Relaxed structures from a DFT study of these cases:
- a 2-atom Mo cluster on fluorinated α-Al2O3(0001), with 15.3 bridging F per nm²
- a single Mo adatom on fluorinated α-Al2O3(0001), with 15.3 bridging F per nm²
- a 3-atom Mo cluster on fluorinated α-Al2O3(0001), with 15.3 bridging F per nm²
- a 4-atom Mo cluster on fluorinated α-Al2O3(0001), with 15.3 bridging F per nm²
- a 5-atom Mo cluster on fluorinated α-Al2O3(0001), with 15.3 bridging F per nm²
- a 6-atom Mo cluster on fluorinated α-Al2O3(0001), with 15.3 bridging F per nm²

They can include metastable forms and reference structures, such as a clean host or a free molecule. Learned potentials proposed many of the starting structures, and made any amorphous part.

A slab (Al42F42Mo4O42), relaxed in r2SCAN+rVV10 with the first 28 atoms held:
130
Lattice="12.5758 0 0 -6.2879 10.891 0 0 0 24.8" pbc="T T F"
F 10.911 0.64 2
F 1.388 1.123 2
F 3.873 1.349 2
F 6.419 2.195 2
F 9.472 2.679 2
F -0.618 2.905 2
F 1.928 3.751 2
F 4.981 4.235 2
F 7.466 4.461 2
F -2.564 5.307 2
F 0.489 5.791 2
F 2.975 6.017 2
F 5.521 6.863 2
F -4.002 7.347 2
F -1.516 7.573 2
F 1.03 8.419 2
F 4.082 8.903 2
F 6.568 9.129 2
F -3.462 9.975 2
F -0.409 10.458 2
F 2.077 10.684 2
Al 5.39 1.037 2.824
Al 0.899 2.593 2.824
Al 8.984 4.149 2.824
Al 4.492 5.705 2.824
Al 0.001 7.261 2.824
Al -4.49 8.817 2.824
Al 3.594 10.373 2.824
Al 2.695 0.519 3.152
Al 10.78 2.075 3.153
Al 6.289 3.63 3.152
Al 1.798 5.186 3.152
Al -2.694 6.742 3.151
Al 5.39 8.298 3.152
Al 0.9 9.854 3.152
O 4.28 0.075 4.066
O 6.778 0.555 4.066
O 9.604 0.924 4.065
O -0.212 1.632 4.065
O 2.287 2.112 4.065
O 5.113 2.479 4.065
O 7.874 3.188 4.066
O 10.371 3.67 4.069
O 0.622 4.036 4.066
O 3.382 4.743 4.064
O 5.88 5.224 4.065
O 8.709 5.592 4.068
O -1.11 6.299 4.066
O 1.388 6.779 4.066
O 4.215 7.147 4.064
O 6.974 7.856 4.063
O -3.103 8.336 4.064
O -0.277 8.703 4.065
O 2.484 9.411 4.065
O 4.981 9.892 4.065
O -4.769 10.26 4.065
Al -0.001 0.001 4.882
Al 8.085 1.556 4.883
Al 3.594 3.111 4.881
Al -0.894 4.668 4.883
Al 7.186 6.224 4.881
Al 2.697 7.779 4.881
Al -1.796 9.335 4.879
Al 5.391 1.036 5.427
Al 0.899 2.592 5.425
Al 8.984 4.149 5.429
Al 4.494 5.704 5.425
Al 0.003 7.26 5.423
Al -4.495 8.821 5.422
Al 3.595 10.372 5.425
O 8.362 0.112 6.24
O 11.188 0.483 6.241
O 1.112 0.961 6.241
O 3.87 1.668 6.24
O 6.697 2.037 6.241
O 9.196 2.517 6.242
O -0.624 3.223 6.239
O 2.208 3.594 6.236
O 4.708 4.072 6.24
O 7.463 4.78 6.241
O 0.21 5.63 6.246
O 2.973 6.336 6.238
O 5.799 6.705 6.241
O 8.292 7.186 6.232
O -1.52 7.889 6.239
O 1.308 8.262 6.238
O 3.808 8.74 6.241
O 6.564 9.449 6.24
O -3.184 9.82 6.238
O -0.684 10.292 6.245
O -2.281 5.155 6.256
Al -2.711 6.749 7.137
Al 2.693 0.522 7.164
Al 10.777 2.072 7.166
Al 6.289 3.629 7.165
Al 1.802 5.183 7.158
Al 5.392 8.297 7.165
Al 0.904 9.852 7.158
Al 0 0 7.478
Al 8.082 1.553 7.48
Al 3.596 3.112 7.476
Al -0.891 4.655 7.481
Al 7.185 6.221 7.479
Al 2.7 7.779 7.476
Al -1.803 9.342 7.474
F 7.05 0.391 8.305
F 9.598 1.238 8.309
F -0.486 1.469 8.309
F 2.562 1.96 8.308
F 5.109 2.796 8.309
F 7.598 3.022 8.31
F -1.931 3.513 8.309
F 0.629 4.336 8.294
F 3.113 4.584 8.306
F 6.159 5.066 8.311
F 8.712 5.908 8.294
F -1.365 6.155 8.336
F 1.656 6.625 8.293
F 4.213 7.462 8.308
F 6.705 7.692 8.307
F -2.838 8.177 8.286
F -0.284 8.992 8.308
F 2.206 9.246 8.308
F 5.259 9.735 8.309
F -4.772 10.578 8.309
F -2.282 10.809 8.307
Mo -0.724 7.044 10.548
Mo 0.286 5.79 12.053
Mo -2.044 7.621 12.22
Mo -0.237 7.405 13.444

A slab (Al42F42Mo4O42), relaxed in r2SCAN+rVV10 with the first 28 atoms held:
130
Lattice="12.5758 0 0 -6.2879 10.891 0 0 0 24.8" pbc="T T F"
F 10.911 0.64 2
F 1.388 1.123 2
F 3.873 1.349 2
F 6.419 2.195 2
F 9.472 2.679 2
F -0.618 2.905 2
F 1.928 3.751 2
F 4.981 4.235 2
F 7.466 4.461 2
F -2.564 5.307 2
F 0.489 5.791 2
F 2.975 6.017 2
F 5.521 6.863 2
F -4.002 7.347 2
F -1.516 7.573 2
F 1.03 8.419 2
F 4.082 8.903 2
F 6.568 9.129 2
F -3.462 9.975 2
F -0.409 10.458 2
F 2.077 10.684 2
Al 5.39 1.037 2.824
Al 0.899 2.593 2.824
Al 8.984 4.149 2.824
Al 4.492 5.705 2.824
Al 0.001 7.261 2.824
Al -4.49 8.817 2.824
Al 3.594 10.373 2.824
Al 2.696 0.519 3.152
Al 10.78 2.075 3.152
Al 6.289 3.63 3.152
Al 1.797 5.186 3.152
Al -2.694 6.742 3.152
Al 5.391 8.298 3.152
Al 0.899 9.854 3.152
O 4.28 0.076 4.065
O 6.778 0.556 4.066
O 9.606 0.924 4.067
O -0.212 1.632 4.066
O 2.286 2.111 4.066
O 5.114 2.48 4.066
O 7.873 3.188 4.065
O 10.371 3.668 4.066
O 0.622 4.035 4.066
O 3.382 4.744 4.065
O 5.88 5.224 4.066
O 8.706 5.591 4.066
O -1.111 6.3 4.065
O 1.389 6.78 4.065
O 4.215 7.148 4.065
O 6.975 7.855 4.066
O -3.103 8.335 4.066
O -0.276 8.703 4.066
O 2.484 9.412 4.066
O 4.981 9.892 4.067
O -4.767 10.259 4.065
Al 0.003 0 4.878
Al 8.084 1.556 4.882
Al 3.595 3.111 4.883
Al -0.898 4.669 4.882
Al 7.187 6.223 4.882
Al 2.696 7.78 4.88
Al -1.796 9.335 4.882
Al 5.391 1.037 5.426
Al 0.901 2.593 5.425
Al 8.982 4.151 5.425
Al 4.494 5.704 5.425
Al -0.001 7.263 5.425
Al -4.49 8.814 5.425
Al 3.594 10.372 5.427
O 8.362 0.112 6.244
O 11.19 0.484 6.25
O 1.108 0.959 6.242
O 3.871 1.668 6.24
O 6.698 2.038 6.242
O 9.195 2.516 6.238
O -0.62 3.221 6.243
O 2.21 3.595 6.238
O 4.705 4.073 6.244
O 7.462 4.78 6.242
O -2.285 5.148 6.243
O 0.213 5.629 6.236
O 2.972 6.338 6.238
O 5.799 6.704 6.242
O 8.298 7.183 6.242
O -1.521 7.893 6.241
O 1.307 8.261 6.242
O 3.808 8.741 6.243
O 6.563 9.445 6.24
O -3.185 9.816 6.24
O -0.684 10.296 6.242
Al 1.798 5.189 7.146
Al 2.697 0.515 7.158
Al 10.773 2.078 7.152
Al 6.289 3.629 7.165
Al -2.694 6.742 7.166
Al 5.389 8.293 7.164
Al 0.898 9.854 7.166
Al 8.084 1.555 7.48
Al 3.595 3.109 7.483
Al -0.898 4.67 7.482
Al 7.188 6.222 7.479
Al 2.694 7.78 7.477
Al -1.796 9.335 7.48
Al 6.291 10.88 7.47
F 7.058 0.4 8.312
F 9.605 1.241 8.307
F -0.478 1.464 8.334
F 2.547 1.954 8.291
F 5.111 2.794 8.31
F 7.602 3.025 8.31
F -1.929 3.505 8.304
F 0.631 4.342 8.284
F 3.113 4.591 8.309
F 6.156 5.068 8.311
F 8.703 5.908 8.31
F -1.38 6.14 8.309
F 1.666 6.62 8.308
F 4.207 7.462 8.312
F 6.699 7.691 8.31
F -2.827 8.181 8.31
F -0.281 9.02 8.311
F 2.21 9.248 8.311
F 5.257 9.735 8.31
F -4.773 10.572 8.308
F -2.283 10.806 8.308
Mo 0.219 2.063 10.981
Mo 2.245 4.457 11.432
Mo 2.573 2.446 11.928
Mo -0.209 3.893 11.918

A slab (Al42F42Mo4O42), relaxed in r2SCAN+rVV10 with the first 28 atoms held:
130
Lattice="12.5758 0 0 -6.2879 10.891 0 0 0 24.8" pbc="T T F"
F 10.911 0.64 2
F 1.388 1.123 2
F 3.873 1.349 2
F 6.419 2.195 2
F 9.472 2.679 2
F -0.618 2.905 2
F 1.928 3.751 2
F 4.981 4.235 2
F 7.466 4.461 2
F -2.564 5.307 2
F 0.489 5.791 2
F 2.975 6.017 2
F 5.521 6.863 2
F -4.002 7.347 2
F -1.516 7.573 2
F 1.03 8.419 2
F 4.082 8.903 2
F 6.568 9.129 2
F -3.462 9.975 2
F -0.409 10.458 2
F 2.077 10.684 2
Al 5.39 1.037 2.824
Al 0.899 2.593 2.824
Al 8.984 4.149 2.824
Al 4.492 5.705 2.824
Al 0.001 7.261 2.824
Al -4.49 8.817 2.824
Al 3.594 10.373 2.824
Al 2.696 0.519 3.152
Al 10.78 2.074 3.152
Al 6.289 3.63 3.152
Al 1.797 5.187 3.152
Al -2.694 6.743 3.152
Al 5.39 8.298 3.152
Al 0.899 9.853 3.152
O 4.279 0.076 4.065
O 6.778 0.556 4.066
O 9.605 0.925 4.066
O -0.211 1.632 4.066
O 2.287 2.112 4.066
O 5.113 2.48 4.065
O 7.875 3.188 4.067
O 10.371 3.667 4.067
O 0.622 4.035 4.065
O 3.381 4.744 4.065
O 5.88 5.224 4.065
O 8.707 5.591 4.066
O -1.11 6.299 4.065
O 1.388 6.779 4.065
O 4.214 7.147 4.066
O 6.975 7.856 4.065
O -3.103 8.336 4.066
O -0.277 8.703 4.065
O 2.483 9.412 4.067
O 4.982 9.892 4.065
O -4.767 10.26 4.065
Al 0.002 -0.001 4.88
Al 8.084 1.554 4.881
Al 3.595 3.113 4.881
Al -0.897 4.669 4.88
Al 7.187 6.224 4.88
Al 2.694 7.779 4.885
Al -1.795 9.336 4.882
Al 5.389 1.037 5.425
Al 0.903 2.593 5.424
Al 8.983 4.149 5.426
Al 4.491 5.707 5.425
Al 0 7.261 5.426
Al -4.49 8.817 5.425
Al 3.593 10.371 5.425
O 8.363 0.117 6.243
O 11.187 0.483 6.242
O 1.111 0.962 6.244
O 3.87 1.669 6.242
O 6.696 2.042 6.238
O 9.198 2.515 6.249
O -0.619 3.227 6.238
O 2.206 3.595 6.242
O 4.705 4.074 6.241
O 7.463 4.781 6.241
O -2.285 5.149 6.243
O 0.213 5.629 6.242
O 2.972 6.337 6.243
O 5.8 6.706 6.239
O 8.299 7.184 6.241
O -1.521 7.891 6.241
O 1.308 8.26 6.238
O 3.808 8.739 6.24
O 6.565 9.449 6.239
O -3.185 9.818 6.243
O -0.687 10.294 6.237
Al 10.788 2.08 7.142
Al 2.697 0.519 7.164
Al 6.286 3.634 7.161
Al 1.798 5.189 7.164
Al -2.695 6.742 7.164
Al 5.39 8.297 7.159
Al 0.895 9.852 7.16
Al 8.072 1.556 7.479
Al 3.593 3.113 7.477
Al -0.897 4.67 7.477
Al 7.187 6.224 7.476
Al 2.697 7.782 7.485
Al -1.797 9.334 7.478
Al -6.285 10.889 7.478
F 7.028 0.405 8.289
F 9.602 1.24 8.325
F -0.49 1.472 8.308
F 2.565 1.957 8.311
F 5.108 2.8 8.31
F 7.599 3.03 8.307
F -1.925 3.506 8.309
F 0.616 4.353 8.31
F 3.107 4.581 8.311
F 6.156 5.071 8.309
F 8.701 5.909 8.31
F -1.385 6.135 8.313
F 1.662 6.626 8.311
F 4.215 7.461 8.307
F 6.703 7.693 8.31
F -2.827 8.18 8.31
F -0.281 9.013 8.304
F 2.21 9.261 8.293
F 5.259 9.733 8.303
F -4.772 10.578 8.312
F -2.28 10.804 8.311
Mo 9.744 0.862 11
Mo 3.764 9.652 11.82
Mo 7.776 0.289 11.913
Mo 1.647 8.91 11.856

A slab (Al42F42Mo4O42), relaxed in r2SCAN+rVV10 with the first 28 atoms held:
130
Lattice="12.5758 0 0 -6.2879 10.891 0 0 0 24.8" pbc="T T F"
F 10.911 0.64 2
F 1.388 1.123 2
F 3.873 1.349 2
F 6.419 2.195 2
F 9.472 2.679 2
F -0.618 2.905 2
F 1.928 3.751 2
F 4.981 4.235 2
F 7.466 4.461 2
F -2.564 5.307 2
F 0.489 5.791 2
F 2.975 6.017 2
F 5.521 6.863 2
F -4.002 7.347 2
F -1.516 7.573 2
F 1.03 8.419 2
F 4.082 8.903 2
F 6.568 9.129 2
F -3.462 9.975 2
F -0.409 10.458 2
F 2.077 10.684 2
Al 5.39 1.037 2.824
Al 0.899 2.593 2.824
Al 8.984 4.149 2.824
Al 4.492 5.705 2.824
Al 0.001 7.261 2.824
Al -4.49 8.817 2.824
Al 3.594 10.373 2.824
Al 2.695 0.519 3.153
Al 10.78 2.074 3.153
Al 6.29 3.63 3.152
Al 1.797 5.186 3.151
Al -2.694 6.742 3.152
Al 5.391 8.299 3.152
Al 0.899 9.854 3.153
O 4.28 0.077 4.066
O 6.778 0.556 4.065
O 9.605 0.923 4.066
O -0.211 1.632 4.066
O 2.287 2.114 4.068
O 5.114 2.48 4.066
O 7.873 3.188 4.065
O 10.372 3.668 4.065
O 0.623 4.036 4.067
O 3.381 4.743 4.066
O 5.88 5.224 4.066
O 8.707 5.591 4.065
O -1.11 6.3 4.064
O 1.388 6.78 4.064
O 4.215 7.147 4.065
O 6.975 7.855 4.065
O -3.103 8.336 4.065
O -0.277 8.704 4.065
O 2.484 9.411 4.066
O 4.981 9.891 4.067
O -4.767 10.26 4.065
Al 0.001 0 4.883
Al 8.086 1.556 4.882
Al 3.596 3.112 4.879
Al -0.899 4.668 4.882
Al 7.188 6.223 4.883
Al 2.695 7.778 4.878
Al -1.797 9.336 4.883
Al 5.39 1.036 5.425
Al 0.899 2.593 5.428
Al 8.984 4.149 5.427
Al 4.493 5.705 5.423
Al -0.003 7.264 5.423
Al -4.489 8.816 5.425
Al 3.594 10.372 5.427
O 8.361 0.113 6.241
O 11.188 0.482 6.242
O 1.112 0.962 6.243
O 3.869 1.669 6.24
O 6.697 2.037 6.239
O 9.197 2.517 6.241
O -0.62 3.224 6.242
O 4.704 4.073 6.242
O 7.464 4.781 6.241
O -2.284 5.149 6.241
O 0.211 5.63 6.234
O 2.97 6.335 6.238
O 5.799 6.705 6.241
O 8.3 7.184 6.24
O -1.52 7.894 6.24
O 1.306 8.264 6.238
O 3.808 8.737 6.246
O 6.566 9.45 6.238
O -3.184 9.818 6.241
O -0.686 10.297 6.241
O 2.208 3.598 6.25
Al 1.786 5.192 7.146
Al 2.693 0.517 7.167
Al 10.78 2.074 7.166
Al 6.292 3.626 7.158
Al -2.691 6.742 7.164
Al 5.397 8.299 7.153
Al 0.896 9.858 7.164
Al 8.086 1.557 7.48
Al 3.597 3.104 7.474
Al -0.898 4.666 7.48
Al 7.194 6.226 7.482
Al 2.683 7.788 7.473
Al -1.797 9.336 7.48
Al 6.285 10.889 7.481
F 7.052 0.404 8.308
F 9.6 1.241 8.31
F -0.486 1.467 8.312
F 2.564 1.961 8.311
F 5.11 2.798 8.307
F 7.599 3.027 8.307
F -1.925 3.512 8.311
F 0.627 4.353 8.3
F 3.128 4.597 8.321
F 6.149 5.069 8.299
F 8.708 5.906 8.306
F -1.377 6.138 8.306
F 1.661 6.62 8.296
F 4.204 7.435 8.307
F 6.704 7.701 8.298
F -2.825 8.18 8.31
F -0.281 9.022 8.308
F 2.208 9.253 8.307
F 5.253 9.726 8.304
F -4.775 10.575 8.312
F -2.283 10.807 8.309
Mo 4.204 5.765 10.447
Mo 5.907 6.982 12.068
Mo 3.355 6.281 12.289
Mo 5.6 4.986 12.555

A slab (Al42F42Mo4O42), relaxed in r2SCAN+rVV10 with the first 28 atoms held:
130
Lattice="12.5758 0 0 -6.2879 10.891 0 0 0 24.8" pbc="T T F"
F 10.911 0.64 2
F 1.388 1.123 2
F 3.873 1.349 2
F 6.419 2.195 2
F 9.472 2.679 2
F -0.618 2.905 2
F 1.928 3.751 2
F 4.981 4.235 2
F 7.466 4.461 2
F -2.564 5.307 2
F 0.489 5.791 2
F 2.975 6.017 2
F 5.521 6.863 2
F -4.002 7.347 2
F -1.516 7.573 2
F 1.03 8.419 2
F 4.082 8.903 2
F 6.568 9.129 2
F -3.462 9.975 2
F -0.409 10.458 2
F 2.077 10.684 2
Al 5.39 1.037 2.824
Al 0.899 2.593 2.824
Al 8.984 4.149 2.824
Al 4.492 5.705 2.824
Al 0.001 7.261 2.824
Al -4.49 8.817 2.824
Al 3.594 10.373 2.824
Al 2.696 0.52 3.152
Al 10.78 2.075 3.153
Al 6.288 3.63 3.152
Al 1.798 5.186 3.153
Al -2.694 6.742 3.152
Al 5.39 8.299 3.152
Al 0.9 9.854 3.153
O 4.279 0.076 4.064
O 6.778 0.556 4.065
O 9.605 0.924 4.065
O -0.211 1.633 4.065
O 2.287 2.112 4.065
O 5.113 2.479 4.066
O 7.873 3.188 4.066
O 10.371 3.67 4.069
O 0.623 4.037 4.067
O 3.382 4.743 4.065
O 5.88 5.223 4.065
O 8.708 5.592 4.069
O -1.11 6.298 4.068
O 1.387 6.778 4.067
O 4.215 7.147 4.065
O 6.974 7.856 4.064
O -3.102 8.336 4.066
O -0.277 8.702 4.066
O 2.484 9.411 4.065
O 4.982 9.891 4.065
O -4.768 10.259 4.066
Al -0.001 0.001 4.882
Al 8.085 1.555 4.881
Al 3.594 3.112 4.883
Al -0.894 4.667 4.884
Al 7.184 6.224 4.879
Al 2.697 7.778 4.884
Al -1.795 9.338 4.881
Al 5.39 1.038 5.425
Al 0.902 2.592 5.426
Al 8.984 4.147 5.427
Al 4.492 5.704 5.426
Al 0.005 7.26 5.426
Al -4.494 8.822 5.422
Al 3.594 10.371 5.425
O 8.361 0.113 6.238
O 11.189 0.481 6.24
O 1.113 0.96 6.241
O 3.87 1.667 6.241
O 6.698 2.038 6.241
O 9.196 2.515 6.239
O -0.622 3.222 6.239
O 2.209 3.594 6.239
O 4.708 4.071 6.241
O 7.466 4.781 6.244
O 2.973 6.336 6.24
O 5.799 6.705 6.241
O 8.291 7.186 6.233
O -1.519 7.888 6.242
O 1.31 8.261 6.239
O 3.807 8.74 6.241
O 6.564 9.448 6.241
O -3.184 9.814 6.244
O -0.686 10.295 6.237
O -2.283 5.152 6.254
O 0.207 5.631 6.255
Al -2.711 6.749 7.122
Al 2.696 0.519 7.165
Al 10.777 2.068 7.161
Al 6.289 3.628 7.165
Al 1.803 5.185 7.168
Al 5.389 8.299 7.164
Al 0.902 9.854 7.157
Al 0.002 -0.001 7.478
Al 8.085 1.556 7.477
Al 3.596 3.111 7.479
Al -0.888 4.648 7.487
Al 7.18 6.222 7.478
Al 2.695 7.778 7.481
Al -1.794 9.338 7.482
F 7.055 0.4 8.308
F 9.599 1.234 8.307
F -0.486 1.468 8.309
F 2.564 1.956 8.309
F 5.111 2.794 8.309
F 7.602 3.025 8.309
F -1.939 3.506 8.3
F 0.631 4.332 8.298
F 3.117 4.581 8.308
F 6.159 5.066 8.313
F 8.708 5.918 8.305
F -1.393 6.136 8.345
F 1.667 6.62 8.306
F 4.213 7.465 8.309
F 6.704 7.693 8.308
F -2.83 8.167 8.299
F -0.274 9.022 8.296
F 2.212 9.251 8.309
F 5.259 9.736 8.31
F -4.772 10.576 8.31
F -2.282 10.804 8.312
Mo -1.53 6.458 10.716
Mo -0.168 7.828 11.763
Mo -0.667 4.934 12.062
Mo -0.539 6.564 13.519

A slab (Al42F42Mo4O42), relaxed in PBEsol with the first 28 atoms held:
130
Lattice="12.5758 0 0 -6.2879 10.891 0 0 0 24.8" pbc="T T F"
F 10.911 0.64 2
F 1.388 1.123 2
F 3.873 1.349 2
F 6.419 2.195 2
F 9.472 2.679 2
F -0.618 2.905 2
F 1.928 3.751 2
F 4.981 4.235 2
F 7.466 4.461 2
F -2.564 5.307 2
F 0.489 5.791 2
F 2.975 6.017 2
F 5.521 6.863 2
F -4.002 7.347 2
F -1.516 7.573 2
F 1.03 8.419 2
F 4.082 8.903 2
F 6.568 9.129 2
F -3.462 9.975 2
F -0.409 10.458 2
F 2.077 10.684 2
Al 5.39 1.037 2.824
Al 0.899 2.593 2.824
Al 8.984 4.149 2.824
Al 4.492 5.705 2.824
Al 0.001 7.261 2.824
Al -4.49 8.817 2.824
Al 3.594 10.373 2.824
Al 2.696 0.519 3.167
Al 10.78 2.075 3.168
Al 6.288 3.63 3.168
Al 1.798 5.186 3.168
Al -2.694 6.742 3.167
Al 5.39 8.298 3.168
Al 0.899 9.854 3.168
O 4.28 0.078 4.08
O 6.777 0.556 4.079
O 9.607 0.923 4.08
O -0.211 1.634 4.08
O 2.285 2.111 4.08
O 5.114 2.478 4.08
O 7.874 3.189 4.079
O 10.371 3.669 4.08
O 0.622 4.034 4.08
O 3.383 4.744 4.079
O 5.878 5.223 4.08
O 8.708 5.59 4.08
O -1.11 6.302 4.08
O 1.387 6.78 4.079
O 4.216 7.147 4.079
O 6.975 7.857 4.08
O -3.104 8.335 4.079
O -0.275 8.702 4.08
O 2.484 9.412 4.08
O 4.98 9.892 4.08
O -4.766 10.258 4.08
Al 0.002 0.001 4.903
Al 8.086 1.555 4.903
Al 3.594 3.111 4.906
Al -0.897 4.67 4.905
Al 7.187 6.223 4.902
Al 2.696 7.779 4.904
Al -1.797 9.335 4.903
Al 5.391 1.038 5.439
Al 0.899 2.594 5.439
Al 8.983 4.149 5.438
Al 4.492 5.704 5.439
Al 0.001 7.262 5.439
Al -4.491 8.816 5.439
Al 3.594 10.371 5.44
O 8.36 0.113 6.265
O 11.189 0.484 6.267
O 1.112 0.959 6.264
O 3.869 1.668 6.265
O 6.698 2.039 6.264
O 9.196 2.515 6.264
O -0.623 3.224 6.266
O 2.208 3.596 6.263
O 4.706 4.071 6.265
O 7.462 4.78 6.264
O -2.285 5.15 6.266
O 0.214 5.626 6.265
O 2.971 6.337 6.264
O 5.8 6.707 6.264
O 8.299 7.182 6.263
O -1.521 7.892 6.264
O 1.308 8.263 6.264
O 3.808 8.738 6.265
O 6.563 9.447 6.264
O -3.183 9.819 6.263
O -0.684 10.294 6.264
Al 2.696 0.519 7.189
Al 10.777 2.075 7.186
Al 6.288 3.63 7.19
Al 1.799 5.187 7.189
Al -2.695 6.743 7.19
Al 5.39 8.297 7.191
Al 0.899 9.853 7.191
Al 8.084 1.555 7.506
Al 3.593 3.113 7.511
Al -0.899 4.668 7.511
Al 7.186 6.223 7.505
Al 2.695 7.778 7.508
Al -1.796 9.336 7.506
Al -6.287 10.889 7.506
F 9.601 1.239 8.349
F 2.56 1.955 8.35
F 7.602 3.027 8.35
F -1.936 3.51 8.347
F 0.622 4.342 8.346
F 3.115 4.588 8.345
F 1.659 6.624 8.346
F -4.771 10.573 8.349
F 7.053 0.4 8.351
F -0.484 1.468 8.359
F 5.111 2.794 8.351
F 6.158 5.066 8.352
F 8.702 5.911 8.352
F -1.383 6.141 8.351
F 4.212 7.463 8.35
F 6.701 7.693 8.351
F -2.825 8.179 8.352
F -0.28 9.02 8.35
F 2.21 9.251 8.351
F 5.259 9.734 8.352
F -2.281 10.805 8.351
Mo 0.334 3.054 11.498
Mo -0.284 4.849 12.639
Mo 1.965 3.349 12.988
Mo 1.741 5.533 13.282

A slab (Al42F42Mo4O42), relaxed in rev-vdW-DF2 with the first 28 atoms held:
130
Lattice="12.5758 0 0 -6.2879 10.891 0 0 0 24.8" pbc="T T F"
F 10.911 0.64 2
F 1.388 1.123 2
F 3.873 1.349 2
F 6.419 2.195 2
F 9.472 2.679 2
F -0.618 2.905 2
F 1.928 3.751 2
F 4.981 4.235 2
F 7.466 4.461 2
F -2.564 5.307 2
F 0.489 5.791 2
F 2.975 6.017 2
F 5.521 6.863 2
F -4.002 7.347 2
F -1.516 7.573 2
F 1.03 8.419 2
F 4.082 8.903 2
F 6.568 9.129 2
F -3.462 9.975 2
F -0.409 10.458 2
F 2.077 10.684 2
Al 5.39 1.037 2.824
Al 0.899 2.593 2.824
Al 8.984 4.149 2.824
Al 4.492 5.705 2.824
Al 0.001 7.261 2.824
Al -4.49 8.817 2.824
Al 3.594 10.373 2.824
Al 2.696 0.519 3.176
Al 10.78 2.075 3.176
Al 6.289 3.63 3.176
Al 1.798 5.186 3.176
Al -2.694 6.742 3.176
Al 5.391 8.298 3.176
Al 0.899 9.854 3.176
O 4.28 0.076 4.09
O 6.779 0.555 4.09
O 9.606 0.924 4.092
O -0.213 1.631 4.09
O 2.286 2.111 4.09
O 5.114 2.48 4.09
O 7.873 3.188 4.09
O 10.372 3.668 4.09
O 0.622 4.035 4.09
O 3.382 4.744 4.09
O 5.88 5.223 4.09
O 8.707 5.592 4.09
O -1.111 6.301 4.089
O 1.389 6.779 4.089
O 4.216 7.148 4.09
O 6.974 7.856 4.09
O -3.103 8.335 4.09
O -0.276 8.704 4.09
O 2.483 9.412 4.09
O 4.982 9.892 4.091
O -4.766 10.259 4.089
Al 0.003 0 4.914
Al 8.084 1.556 4.918
Al 3.594 3.111 4.92
Al -0.897 4.67 4.919
Al 7.187 6.223 4.919
Al 2.696 7.779 4.917
Al -1.796 9.335 4.919
Al 5.391 1.037 5.457
Al 0.9 2.593 5.456
Al 8.983 4.151 5.457
Al 4.493 5.703 5.456
Al 0 7.263 5.456
Al -4.49 8.814 5.457
Al 3.594 10.372 5.458
O 8.36 0.111 6.287
O 11.19 0.486 6.292
O 1.113 0.957 6.285
O 3.869 1.667 6.285
O 6.698 2.039 6.286
O 9.196 2.515 6.283
O -0.622 3.221 6.286
O 2.209 3.596 6.283
O 4.708 4.071 6.287
O 7.461 4.779 6.287
O -2.284 5.151 6.287
O 0.214 5.628 6.281
O 2.97 6.336 6.283
O 5.799 6.707 6.286
O 8.301 7.182 6.287
O -1.522 7.891 6.286
O 1.308 8.264 6.286
O 3.81 8.739 6.287
O 6.562 9.444 6.284
O -3.184 9.819 6.285
O -0.682 10.294 6.287
Al 2.698 0.517 7.213
Al 10.774 2.078 7.205
Al 6.288 3.629 7.217
Al 1.797 5.187 7.203
Al -2.693 6.742 7.218
Al 5.389 8.294 7.216
Al 0.899 9.853 7.217
Al 8.084 1.555 7.538
Al 3.595 3.11 7.543
Al -0.897 4.668 7.542
Al 7.188 6.222 7.538
Al 2.694 7.78 7.536
Al -1.796 9.335 7.539
Al 6.291 10.882 7.53
F 7.042 0.404 8.382
F 9.607 1.228 8.378
F -0.469 1.472 8.399
F 2.54 1.958 8.367
F 5.114 2.78 8.379
F 7.613 3.035 8.379
F -1.944 3.51 8.373
F 0.631 4.332 8.36
F 3.124 4.599 8.376
F 6.144 5.072 8.381
F 8.707 5.894 8.38
F -1.369 6.149 8.378
F 1.652 6.626 8.378
F 4.212 7.448 8.38
F 6.711 7.701 8.38
F -2.84 8.184 8.38
F -0.277 9.006 8.38
F 2.221 9.258 8.381
F 5.245 9.739 8.38
F -4.769 10.556 8.377
F -2.271 10.815 8.379
Mo 0.126 2.127 11.285
Mo 2.117 4.488 11.782
Mo 2.437 2.491 12.201
Mo -0.3 3.943 12.179
